Relaxed surfaces of HoFe4Al8 (I4/mmm)

Miller indices refer to the conventional cell with roughly a = 8.7 Å, c = 5.0 Å. A slab's termination, or an adsorbate's site, needn't be the most stable one. Unless it was free, the lattice is the bulk crystal's, which may come from another functional.

A (100) slab (24 Al, 12 Fe and 3 Ho atoms, net moment 22.8 μB), relaxed in r2SCAN with the first 13 atoms held:
39
Lattice="4.9926 0 0 0 8.6955 0 0 0 27.0012" pbc="T T F"
Al 2.496 1.382 12.018
Al 0 2.419 12.018
Ho 2.496 4.348 12.018
Al 0 6.277 12.018
Al 2.496 7.313 12.018
Al 0 0 13.4
Al 0 4.348 13.947
Fe 1.248 2.174 14.192
Fe 3.744 2.174 14.192
Fe 1.248 6.522 14.192
Fe 3.744 6.522 14.192
Al 2.496 0 14.436
Al 2.496 4.348 14.983
Al 2.496 1.863 7.615
Al 2.496 6.833 7.615
Ho 0 0 7.67
Al 0 3.014 7.721
Al 0 5.681 7.721
Al 2.496 4.348 8.986
Al 2.496 0 9.577
Fe 1.26 2.176 9.86
Fe 3.733 2.176 9.86
Fe 1.26 6.52 9.86
Fe 3.733 6.52 9.86
Al 0 4.348 10.106
Al 0 0 10.63
Ho 0 0 16.392
Al 2.496 1.947 16.382
Al 0 2.981 16.359
Al 0 5.714 16.359
Al 2.496 6.749 16.382
Al 2.496 4.348 18.045
Al 2.496 0 18.535
Fe 1.192 2.131 18.468
Fe 3.8 2.131 18.468
Fe 1.192 6.565 18.468
Fe 3.8 6.565 18.468
Al 0 4.348 18.915
Al 0 0 19.361

A (101) slab (24 Al, 12 Fe and 3 Ho atoms, net moment 24.6 μB), relaxed in r2SCAN with the first 13 atoms held:
39
Lattice="6.636 0 0 0.939 6.5693 0 0 0 27.1248" pbc="T T F"
Al 5.372 4.659 12
Al 1.943 1.685 12.272
Al 4.433 0.643 12.96
Fe 6.167 2.47 12.96
Al 1.264 4.297 12.96
Fe 3.318 5.755 12.96
Al 3.754 3.255 13.648
Al 0.325 0.282 13.921
Al 2.815 0.612 15.125
Fe 5.227 1.656 15.125
Al 1.004 2.7 15.125
Fe 2.379 4.941 15.125
Ho 5.697 4.941 15.125
Al 7.246 6.283 7.78
Al 3.726 3.232 8.171
Al 6.251 2.323 8.547
Al 3.185 5.859 8.547
Fe 4.268 0.795 8.685
Fe 1.391 4.112 8.685
Al 5.618 4.872 9.302
Al 2.11 1.83 9.546
Ho 0.005 0.004 10.82
Al 4.678 2.246 10.81
Fe 7.099 3.28 10.78
Al 2.885 4.313 10.81
Fe 4.251 6.563 10.78
Al 3.487 3.024 16.335
Al 0.054 0.047 16.63
Fe 4.28 0.852 17.295
Al 6.013 2.681 17.29
Fe 1.449 4.116 17.295
Al 3.505 5.573 17.29
Al 1.868 1.62 18.021
Al 6.038 5.236 18.343
Fe 3.361 0.112 19.425
Fe 0.586 3.312 19.425
Ho 3.851 3.34 19.443
Al 5.812 1.082 19.453
Al 1.894 5.6 19.453

A (111) slab (48 Al, 24 Fe and 6 Ho atoms, net moment 47.1 μB), relaxed in r2SCAN with the first 29 atoms held:
78
Lattice="10.0268 0 0 -2.486 9.7138 0 0 0 26.3514" pbc="T T F"
Ho 2.527 5.822 10.93
Al 4.969 1.272 11.546
Al 7.541 4.585 11.546
Al 0.43 1.393 11.79
Al 6.298 8.952 11.79
Fe 0.021 3.876 11.899
Fe 5.034 3.876 11.899
Fe -1.222 8.733 11.899
Fe 3.791 8.733 11.899
Al -0.388 6.359 12.008
Al 1.284 8.514 12.008
Al 2.527 3.167 12.252
Al 5.099 6.48 12.252
Ho 7.541 1.93 12.868
Al 2.527 0.693 13.484
Al 7.496 7.093 13.484
Al 1.284 5.06 13.728
Al 2.957 7.215 13.728
Fe -1.222 4.841 13.837
Fe 3.791 4.841 13.837
Fe -2.465 9.698 13.837
Fe 2.548 9.698 13.837
Al 4.625 2.467 13.946
Al 6.298 4.622 13.946
Al 0.086 2.588 14.19
Al 5.055 8.989 14.19
Ho 0.041 7.752 14.806
Al 2.483 3.202 15.422
Al 5.055 6.515 15.422
Al -0.096 2.853 7.721
Al 4.753 9.099 7.721
Al -1.233 6.939 7.835
Al 0.513 9.188 7.835
Fe 2.41 1.905 8.095
Fe 7.555 1.919 8.055
Al 2.081 4.433 8.055
Al 3.762 6.598 8.055
Fe 6.293 6.906 8.095
Fe 1.262 6.804 8.162
Al 5.064 1.357 8.275
Al 7.482 4.471 8.275
Ho 0 0 8.793
Al -0.066 5.136 9.592
Al 2.549 8.504 9.592
Al 3.773 3.124 9.809
Al 5.45 5.284 9.809
Fe 1.276 2.914 9.979
Fe 6.288 2.902 9.958
Fe 0.052 7.743 9.972
Fe 5.034 7.755 9.979
Al 7.127 0.54 10.098
Al 8.785 2.676 10.098
Al 2.537 0.614 10.297
Al 7.575 7.104 10.297
Al 6.305 1.182 15.645
Al 7.958 3.313 15.645
Fe 2.532 5.818 15.745
Fe 8.809 0.946 15.785
Fe 3.782 0.959 15.758
Fe 7.549 5.812 15.758
Al 1.281 0.726 15.913
Al 7.155 8.293 15.913
Al 0.01 5.09 16.146
Al 2.612 8.442 16.146
Ho 5.041 3.87 16.853
Al 0.016 2.651 17.413
Al 4.977 9.041 17.413
Fe 1.335 6.748 17.572
Fe 2.592 1.904 17.669
Fe 7.604 1.881 17.718
Fe 6.339 6.731 17.669
Al -1.199 7.001 17.705
Al 0.461 9.14 17.705
Al 2.111 4.376 17.874
Al 3.825 6.584 17.874
Al 5.12 1.061 18.002
Al 7.782 4.491 18.002
Ho -2.461 9.694 18.604

A (211) slab (32 Al, 16 Fe and 4 Ho atoms, net moment 31.4 μB), relaxed in r2SCAN with the first 20 atoms held:
52
Lattice="6.636 0 0 -2.8171 9.2711 0 0 0 27.4898" pbc="T T F"
Al 0.065 5.443 11.784
Al -0.874 8.471 11.855
Al 4.433 0.442 11.977
Al 0.325 1.21 12.658
Fe 1.44 3.462 12.831
Ho 4.758 3.462 12.831
Fe 3.349 8.098 12.831
Al 2.555 5.714 13.003
Al -1.553 6.482 13.684
Al 0.937 7.725 13.806
Al 2.815 1.481 13.877
Fe 5.227 0.558 14.365
Fe 0.501 5.193 14.365
Al 0.065 2.662 14.923
Al -1.813 8.906 14.852
Al 2.555 3.905 15.045
Al 5.083 4.673 15.726
Fe 4.288 2.289 15.899
Fe -0.438 6.924 15.899
Ho 2.88 6.924 15.899
Al 4.468 0.964 7.756
Al 3.898 3.701 7.843
Fe -0.43 2.843 8.282
Fe 1.544 7.697 8.337
Al 1.998 2.033 8.727
Al 0.972 4.999 8.668
Al 3.473 6.21 8.801
Al -0.592 7.029 9.518
Fe -1.378 4.635 9.737
Ho -2.8 9.246 9.657
Fe 3.26 0.014 9.775
Al 4.475 2.236 10.055
Al 0.347 3.012 10.631
Al 2.823 4.273 10.707
Al 1.896 7.289 10.818
Fe 2.39 1.749 11.338
Fe 4.294 6.349 11.286
Al 0.677 9.179 16.088
Al 5.991 0.655 16.781
Al 1.892 1.942 16.87
Al 0.909 4.966 16.966
Fe 3.361 4.049 17.38
Fe -1.335 8.67 17.481
Al -0.921 3.086 17.945
Al -1.748 6.124 18.031
Al 0.711 7.389 18.184
Fe 2.497 5.74 18.816
Fe 0.548 1.157 18.894
Al 3.262 8.152 18.913
Ho 3.706 1.124 19.023
Al 1.563 3.43 19.176
Al 4.073 4.157 19.82
